Relaxed structures: amorphous Hf50Ti39Al11 oxide

A learned potential made each cell by melting and quenching, and DFT then relaxed it at 0 K.

A cell of the glass, with its volume free (Al4Hf17O66Ti13), relaxed in r2SCAN+rVV10:
100
Lattice="10.563 0 0 0 10.563 0 0 0 10.563" pbc="T T T"
O 7.559 6.388 0.129
O 5.832 3.824 0.26
O 5.646 8.312 0.349
O 10.231 1.366 0.363
Al 3.791 0.404 0.463
O 10.119 5.774 0.485
O 3.749 2.2 0.806
Hf 9.71 9.912 0.784
Hf 1.542 2.155 0.875
Hf 3.664 7.567 0.913
O 2.372 4.195 1.124
Al 0.754 7.016 1.231
O 7.76 9.564 1.164
Ti 7.411 3.128 1.375
O 5.438 0.12 1.511
Ti 4.338 3.758 1.514
O 9.883 8.021 1.588
O 2.434 0.436 1.854
Hf 8.622 6.37 1.859
O 4.427 5.791 2.036
O 1.955 8.247 2.006
Ti 6.189 9.001 2.216
O 8.042 4.475 2.268
O 8.065 1.732 2.585
O 5.722 2.893 2.553
O 10.419 10.554 2.567
O 0.694 2.855 2.652
O 1.103 5.954 2.655
O 6.923 7.262 2.72
O 4.548 8.268 2.672
Al 1.725 4.309 2.993
Ti 6.253 1.037 3.332
O 3.379 3.654 3.29
Hf 1.672 9.784 3.274
Ti 5.378 6.551 3.446
Hf 9.903 1.669 3.688
O 9.344 6.247 3.793
O 6.689 9.907 3.762
O 4.578 1.117 4.11
O 5.982 5.033 4.301
Ti 0.661 6.527 4.433
Hf 4.86 3.273 4.54
O 0.224 8.579 4.512
O 1.28 4.697 4.71
O 0.787 0.565 4.779
O 6.69 2.217 4.916
O 2.982 9.598 4.929
O 2.365 7.052 4.987
O 5.156 7.501 5.083
O 8.855 0.798 5.254
O 9.821 3.056 5.292
Al 8.695 5.832 5.34
Ti 10.205 9.896 5.667
O 4.126 4.879 5.826
Ti 3.83 0.442 5.886
O 7.498 6.939 5.869
Ti 3.502 7.997 5.908
O 7.86 4.395 5.968
Ti 8.09 2.477 6.059
O 10.274 6.086 6.109
O 4.128 2.278 6.193
O 5.154 9.967 6.441
Hf 0.438 4.228 6.535
Hf 6.088 5.482 6.481
Hf 6.63 8.592 6.583
O 8.58 9.276 6.666
O 1.885 2.834 6.83
Ti 3.539 3.823 7.184
O 0.449 9.35 7.25
O 2.676 0.375 7.435
O 5.537 3.819 7.523
O 5.346 7.135 7.459
O 2.901 8.125 7.599
O 2.082 5.099 7.748
O 7.554 2.094 7.836
O 10.522 1.308 8.021
O 9.702 3.963 8.119
Ti 1.611 1.809 8.347
O 7.165 5.575 8.348
Ti 9.503 8.972 8.335
O 9.435 7.257 8.618
O 6.846 8.743 8.627
Hf 2.093 9.454 8.794
O 3.714 3.42 9.037
Hf 5.743 2.63 9.177
Hf 9.103 2.072 9.317
Hf 8.932 5.43 9.375
Hf 6.043 6.9 9.422
O 8.665 10.373 9.448
O 5.016 0.739 9.494
O 1.192 3.195 9.658
Hf 2.422 4.996 9.717
O 0.34 9.199 9.824
O 2.21 0.811 9.865
O 4.245 6.102 9.956
Hf 6.653 10.186 10.112
O 7.238 1.63 10.383
O 8.514 3.675 10.414
O 3.384 9.268 10.379
O 1.937 6.8 10.501

A cell of the glass, with its volume free (Al4Hf17O66Ti13), relaxed in r2SCAN+rVV10:
100
Lattice="10.7316 0 0 0 10.7316 0 0 0 10.7316" pbc="T T T"
Hf 2.443 0.053 0.123
O 6.294 1.068 0.089
O 4.303 9.966 0.306
O 2.491 4.309 0.535
Ti 6.886 6.811 0.6
Ti 3.579 8.018 0.8
O 7.783 8.426 0.863
O 10.658 5.176 1.005
O 8.478 5.834 1.075
O 8.334 2.696 1.203
Hf 4.342 4.677 1.461
O 9.222 10.593 1.473
O 3.328 1.234 1.637
O 0.927 0.483 1.708
Ti 10.051 1.671 1.679
O 5.836 3.056 1.703
O 2.336 9.114 1.656
O 3.595 6.513 1.762
Al 1.332 4.546 1.909
O 10.212 8.049 1.882
Hf 5.28 1.03 1.969
O 6.092 5.862 1.999
O 6.211 9.961 1.984
O 0.853 2.919 2.366
Ti 9.712 6.196 2.39
Hf 8.019 9.446 2.738
Hf 0.741 9.424 2.891
O 3.372 3.805 3.003
Hf 7.729 3.028 3.076
Hf 2.199 1.702 3.241
O 0.773 5.7 3.183
O 9.401 1.947 3.323
O 8.073 7.427 3.355
O 6.826 1.249 3.465
O 8.754 4.885 3.66
O 4.351 1.312 3.852
Ti 6.695 6.047 3.901
O 6.196 4.219 4.056
O 9.685 9.618 4.126
O 1.282 0.181 4.212
O 1.532 8.204 4.205
O 5.275 6.803 4.58
O 7.039 9.482 4.572
Hf 4.435 3.241 4.737
Ti 1.125 6.599 4.797
Ti 5.949 0.346 5.058
O 2.464 2.635 5.164
O 10.066 6.941 5.313
Hf 8.56 8.364 5.49
Ti 10.691 0.171 5.649
O 2.618 6.142 5.582
O 10.592 1.943 5.732
O 7.598 6.358 5.716
Hf 9.228 5.004 5.808
O 5.718 2.135 5.855
O 0.462 4.601 5.923
O 4.545 10.415 5.963
O 8.145 3.354 6.151
O 4.447 4.406 6.314
Hf 4.347 6.503 6.357
O 7.203 0.413 6.45
Ti 1.173 3.029 6.493
O 9.386 9.846 6.688
O 1.148 10.708 6.921
Ti 7.141 2.201 7.084
O 7.557 8.361 7.329
O 4.481 8.151 7.4
O 9.023 5.65 7.744
O 1.261 7.936 7.705
Ti 4.448 9.861 7.697
O 5.81 5.752 7.752
Ti 7.401 6.583 7.779
O 2.626 3.35 7.943
Al 7.937 10.2 7.858
O 0.187 2.727 8.13
Al 1.358 9.607 8.233
Hf 4.447 4.194 8.334
O 3.278 5.89 8.283
O 8.358 1.285 8.372
O 6.025 2.819 8.479
O 6.018 10.189 8.581
O 2.972 10.084 8.774
Ti 1.726 6.661 8.864
Al 9.54 2.33 9.103
O 0.69 5.127 9.2
O 8.486 3.699 9.558
O 7.537 6.415 9.643
O 8.277 9.716 9.559
Hf 1.518 3.21 9.699
O 10.188 7.396 9.809
O 0.623 10.011 9.835
Hf 9.529 5.531 9.946
O 2.74 1.75 9.978
O 2.437 7.604 10.237
O 5.215 4.389 10.322
Hf 6.773 2.962 10.478
O 10.584 2.229 10.551
Hf 6.333 9.727 10.563
O 5.424 7.789 10.73
Hf 9.77 9.081 10.684

A cell of the glass, with its volume free (Al4Hf17O66Ti13), relaxed in r2SCAN+rVV10:
100
Lattice="10.4335 0 0 0 10.4335 0 0 0 10.4335" pbc="T T T"
O 5.248 0.072 0.182
Ti 10.33 5.072 0.239
O 6.684 2.262 0.399
O 6.715 8.056 0.41
O 1.249 10.167 0.697
O 9.843 1.405 0.846
O 8.812 4.012 0.863
Ti 1.7 1.561 0.984
O 1.471 3.415 1.068
O 9.336 8.973 1.111
Hf 3.437 6.544 1.411
Ti 7.377 5.231 1.499
O 1.626 7.651 1.5
O 4.153 8.679 1.544
Hf 5.632 1.177 1.8
O 3.238 0.968 1.856
Ti 7.545 8.635 1.932
O 5.333 5.636 1.965
Ti 2.218 9.321 2.048
O 7.443 0.1 2.063
O 0.247 5.462 2.11
O 8.275 6.666 2.057
Hf 9.665 0.243 2.584
O 4.833 2.836 2.621
Hf 10.261 7.418 2.599
Al 1.376 4.249 2.655
O 3.009 4.896 2.664
O 1.055 1.419 3.037
O 7.201 4.139 3.082
O 0.638 9.293 3.054
Ti 4.731 4.465 3.3
O 3.381 7.357 3.354
O 6.422 8.164 3.393
O 8.845 8.745 3.447
O 5.061 0.228 3.51
Ti 4.691 8.802 3.473
O 2.819 9.684 3.862
Hf 3.157 1.252 4.045
O 9.133 1.477 4.106
O 1.033 3.692 4.263
O 0.693 6.98 4.402
Al 0.275 2.122 4.746
Ti 7.4 4.898 4.69
O 8.52 6.346 4.735
O 5.678 5.5 4.781
O 3.691 3.234 4.882
Ti 7.771 8.426 5.028
O 7.421 10.117 5.053
O 6.129 2.409 5.194
Hf 2.434 7.811 5.234
O 4.433 8.486 5.272
O 1.7 1.453 5.522
O 3.231 5.928 5.519
Hf 7.84 1.553 5.753
O 4.082 0.815 6.01
O 7.894 3.824 6.043
Hf 2.276 4.285 6.028
Ti 9.966 6.481 6.005
O 9.399 8.388 6.1
O 0.29 4.807 6.3
O 6.503 7.79 6.29
O 9.725 2.233 6.43
Ti 4.834 2.579 6.409
O 1.805 9.45 6.403
Ti 5.063 6.362 6.494
O 1.098 7.196 6.925
Hf 5.149 9.483 6.918
O 4.896 4.434 6.999
O 6.682 0.529 7.138
O 3.857 7.554 7.349
O 2.776 2.825 7.442
Ti 0.273 8.911 7.387
Hf 2.322 0.792 7.483
O 8.839 6.017 7.518
Hf 9.34 3.934 7.562
O 2.373 5.189 7.914
O 6.135 6.156 8.045
O 0.413 0.257 8.114
O 5.365 2.344 8.266
O 3.83 10.163 8.272
O 8.963 8.736 8.636
Hf 2.378 7.021 8.736
O 6.095 9.006 8.725
O 7.877 3.318 8.818
Hf 5.874 4.265 8.9
Hf 7.698 7.192 8.979
Hf 6.408 0.813 9.12
O 1.014 8.451 9.099
O 0.206 3.914 9.16
Hf 2.413 3.789 9.395
O 8.362 0.828 9.47
O 2.195 1.726 9.649
Hf 9.954 10.015 9.878
O 4.241 4.249 9.995
O 3.972 7.352 9.985
O 9.419 6.41 10.068
O 6.921 5.496 10.198
Al 5.092 8.738 10.273
Al 8.453 2.448 10.431
O 1.929 5.701 10.355

A cell of the glass, with its volume free (Al4Hf17O68Ti14), relaxed in r2SCAN+rVV10:
103
Lattice="10.5617 0 0 0 10.5617 0 0 0 10.5617" pbc="T T T"
Ti 4.872 0.95 0.087
O 5.83 6.338 0.217
Hf 2.259 2.827 0.331
Hf 5.123 8.366 0.259
Ti 7.89 9.831 0.349
O 2.127 5.077 0.416
Ti 4.094 5.507 0.41
Al 7.627 6.852 0.434
O 6.668 0.696 0.68
Hf 2.025 9.744 0.86
O 0.993 8.019 1.037
O 8.882 8.103 0.997
O 3.983 9.927 0.983
O 1.365 1.051 1.111
O 4.015 1.97 1.502
O 8.121 5.509 1.491
O 0.073 5.813 1.551
O 6.582 8.943 1.64
O 9.016 0.199 1.679
Ti 7.968 2.073 1.768
O 9.216 3.377 2.036
O 3.78 5.172 2.191
Ti 9.998 7.483 2.23
O 6.455 2.856 2.343
O 1.67 3.159 2.261
O 4.602 7.65 2.364
Hf 1.61 5.077 2.769
Ti 1.63 1.378 3.013
Al 8.866 4.924 3.05
O 2.112 10.149 2.977
Ti 4.923 2.362 3.145
O 5.122 0.463 3.291
O 10.479 8.886 3.421
Hf 5.665 9.047 3.439
O 2.164 6.949 3.544
Ti 9.219 10.391 3.45
O 8.873 6.793 3.58
O 8.138 1.34 3.739
O 10.539 4.817 3.913
Hf 4.275 6.258 3.891
O 0.147 1 4.069
O 3.076 1.939 4.088
O 5.318 4.531 4.138
O 7.828 9.345 4.21
O 6.006 7.277 4.47
Hf 1.762 8.682 4.473
O 2.653 4.621 4.552
O 3.749 8.98 4.552
O 8.157 4.47 4.674
O 5.653 2.045 5.008
Hf 3.913 0.422 5.16
Hf 7.815 7.203 5.33
Hf 7.26 0.796 5.484
Al 9.892 4.525 5.527
O 5.737 9.967 5.538
Hf 6.394 3.951 5.744
O 1.866 0.03 5.831
Al 0.258 1.095 5.945
O 10.386 2.849 6.035
O 0.914 7.826 6.071
O 9.329 0.067 6.215
O 3.571 6.39 6.182
Ti 2.795 4.683 6.298
O 9.313 6.132 6.337
O 7.659 2.488 6.506
O 6.688 5.882 6.502
O 4.401 3.752 6.585
O 0.858 4.973 6.732
O 7.503 8.512 6.93
O 4.204 0.754 7.135
Ti 0.165 6.88 7.364
O 3.473 8.925 7.411
O 7.062 0.349 7.593
Hf 5.54 9.524 7.558
O 0.765 1.29 7.736
Ti 8.761 9.659 7.774
Ti 3.538 7.153 7.906
Hf 0.454 3.301 8.021
Hf 2.438 0.164 8.059
O 2.51 3.546 8.079
O 6.338 3.901 8.133
O 9.889 8.335 8.165
O 5.336 7.655 8.383
Ti 4.386 3.345 8.489
O 9.089 3.56 8.498
Hf 6.406 5.895 8.478
O 1.824 6.882 8.459
Hf 7.523 2.194 8.587
O 4.357 5.427 8.653
O 5.569 1.976 9.224
O 8.675 0.107 9.397
O 10.547 5.747 9.419
O 1.767 9.602 9.488
O 5.075 9.991 9.463
O 3.131 1.455 9.58
O 8.05 5.82 9.579
O 7.154 8.4 9.921
O 0.457 3.191 10.114
Ti 1.305 6.595 10.328
O 4.131 3.771 10.367
O 3.38 7.255 10.389
O 7.973 2.773 10.542
Hf 9.274 4.375 10.557

A cell of the glass, with its volume free (Al4Hf17O66Ti13), relaxed in r2SCAN+rVV10:
100
Lattice="10.5139 0 0 0 10.5139 0 0 0 10.5139" pbc="T T T"
Ti 4.943 7.617 0.181
O 7.178 3.661 0.44
Hf 5.761 0.136 0.541
O 8.612 5.727 0.528
O 10.444 7.11 0.509
O 7.899 10.42 0.524
O 2.782 2.129 0.643
Hf 1.899 6.78 0.675
Ti 9.063 3.676 0.841
O 1.747 4.779 0.782
O 0.691 0.046 0.967
O 6.14 6.367 1.201
O 3.937 10.396 1.442
O 3.615 7.483 1.515
O 5.839 8.83 1.567
Al 2.337 0.616 1.654
O 8.927 2.098 1.744
O 4.545 4.021 1.823
Ti 6.141 3.266 1.89
O 5.996 1.467 2.147
O 8.634 8.351 2.107
Hf 9.242 10.44 2.125
Hf 2.648 3.61 2.153
O 9.835 4.475 2.352
Hf 9.718 6.559 2.403
O 1.184 7.095 2.629
Ti 6.898 7.519 2.554
O 2.005 1.824 2.932
Hf 4.114 8.918 2.984
O 2.185 9.749 3.095
O 7.271 3.93 3.158
O 7.677 10.485 3.473
Ti 9.232 3.019 3.643
O 7.934 6.471 3.636
O 9.972 1.264 3.682
O 5.703 7.792 3.884
O 2.694 4.234 4.102
O 10.298 9.512 4.109
Ti 6.078 0.984 4.178
O 4.75 10.405 4.185
Hf 1.294 0.673 4.429
O 3.35 7.568 4.433
Hf 1.319 8.074 4.497
O 10.178 6.682 4.584
O 5.173 2.595 4.65
O 10.382 3.787 4.747
O 7.979 2.356 4.836
O 5.279 5.187 4.808
Ti 6.593 3.924 4.962
Hf 8.719 0.143 5.232
Ti 4.681 6.789 5.562
O 2.099 9.736 5.594
O 2.447 1.802 5.659
Hf 8.329 7.052 5.683
Hf 3.489 3.608 5.769
O 6.78 0.551 5.909
O 7.978 4.919 5.895
Hf 0.284 5.213 6.101
O 8.485 8.938 6.139
O 10.265 0.991 6.288
O 1.537 6.943 6.257
O 6.346 7.307 6.386
O 6.343 3.308 6.795
O 4.09 5.367 6.898
O 1.835 4.259 6.954
Hf 2.852 0.419 7.121
O 9.571 6.513 7.18
O 4.001 7.888 7.165
O 4.753 10.304 7.248
O 9.906 3.768 7.457
Ti 7.978 3.969 7.547
O 4.066 2.176 7.572
Hf 6.041 1.418 7.667
Ti 10.013 1.785 7.885
Hf 5.794 8.647 7.872
O 1.441 9.461 7.859
Hf 2.218 7.603 8.025
O 8.081 2.144 8.131
O 1.251 2.016 8.324
O 7.01 10.19 8.518
Al 4.237 5.134 8.635
O 8.171 5.307 8.783
O 0.946 6.077 8.94
O 9.927 0.238 9.05
Hf 1.258 4.003 8.994
O 5.759 4.491 9.122
O 2.859 0.455 9.268
O 3.217 3.844 9.269
O 6.133 7.081 9.26
O 8.792 8.186 9.26
Ti 9.54 6.614 9.392
Al 8.457 9.894 9.443
Al 3.626 2.108 9.538
O 3.545 6.544 9.562
Ti 1.245 10.158 9.624
O 5.346 1.588 9.731
O 4.902 9.17 9.743
O 10.153 3.331 10.003
O 1.872 8.473 9.995
Ti 6.853 5.483 10.14

A cell of the glass, with its volume free (Al2Hf17O65Ti14), relaxed in r2SCAN+rVV10:
98
Lattice="10.5028 0 0 0 10.5028 0 0 0 10.5028" pbc="T T T"
O 8.554 8.902 0.222
Hf 8.077 0.447 0.428
O 1.837 2.029 0.391
Ti 0.892 7.229 0.377
O 10.245 0.512 0.539
Hf 3.816 2.584 0.456
O 0.135 5.592 0.518
Ti 6.95 8.069 0.545
Hf 0.639 3.614 0.584
Hf 7.104 3.514 0.662
Hf 3.699 5.826 0.872
O 2.53 4.228 1.133
O 6.419 9.693 1.248
O 1.941 10.08 1.402
O 6.708 1.643 1.461
O 9.469 3.173 1.529
O 5 4.043 1.517
O 2.213 7.072 1.808
O 0.031 8.284 1.805
O 7.335 7.198 2.048
O 4.057 1.298 2.065
Ti 0.053 10.159 2.061
Al 5.592 0.393 2.23
O 8.726 0.077 2.56
O 7.277 4.363 2.602
O 4.483 6.357 2.663
O 4.322 9.311 2.795
O 9.779 6.007 2.942
Hf 2.743 0.157 3.179
Hf 9.225 4.043 3.302
Ti 0.664 7.16 3.303
O 0.842 0.863 3.39
Ti 3.517 7.826 3.441
Hf 5.437 4.683 3.491
O 1.932 8.798 3.775
O 6.044 0.756 3.948
Hf 8.062 7.02 3.897
O 3.829 3.126 4.044
O 0.569 3.544 4.144
O 1.876 6.089 4.114
Ti 7.946 0.225 4.268
O 8.698 2.397 4.44
O 9.862 7.998 4.41
O 7.295 8.952 4.424
O 6.304 6.258 4.621
O 8.534 5.184 4.895
Ti 4.94 2.091 5.025
O 6.23 3.413 4.996
O 3.775 0.447 5.05
Hf 2.252 4.355 5.06
O 4.299 8.034 5.105
O 9.459 0.01 5.193
Hf 0.128 1.716 5.231
O 4.1 5.246 5.189
Hf 5.704 9.497 5.794
Ti 0.016 8.95 5.891
O 1.19 0.021 6.026
O 1.845 2.526 6.14
Hf 8.03 3.696 6.142
Ti 5.047 6.506 6.074
O 7.101 0.453 6.235
O 1.287 7.788 6.387
O 4.338 2.37 6.803
O 9.426 2.319 6.852
O 1.824 4.927 6.929
O 6.227 7.895 6.852
Hf 2.864 0.632 6.97
O 9.251 8.52 7.072
O 4.73 10.235 7.4
O 8.735 4.957 7.513
O 5.675 5.269 7.537
O 6.826 2.851 7.562
O 3.961 7.084 7.649
Hf 8.034 1.187 7.991
Ti 1.753 3.421 7.987
Ti 5.192 3.565 8.081
Hf 2.104 7.619 8.141
O 2.504 9.576 8.314
O 1.655 1.523 8.369
Ti 5.736 7.05 8.709
O 9.307 10.385 8.79
O 10.382 6.87 8.879
Ti 9.26 8.507 8.908
O 3.301 3.638 8.954
O 0.299 3.848 9.111
Ti 9.402 5.272 9.086
O 7.563 7.41 9.139
Al 5.068 10.192 9.145
O 6.726 0.224 9.259
O 5.236 8.529 9.711
O 0.707 8.788 9.746
O 5.554 3.068 9.806
O 3.842 0.715 9.911
O 8.226 2.194 9.863
O 2.462 6.642 9.917
Hf 1.676 0.176 9.951
O 8.067 4.965 10.225
O 5.376 6.107 10.25
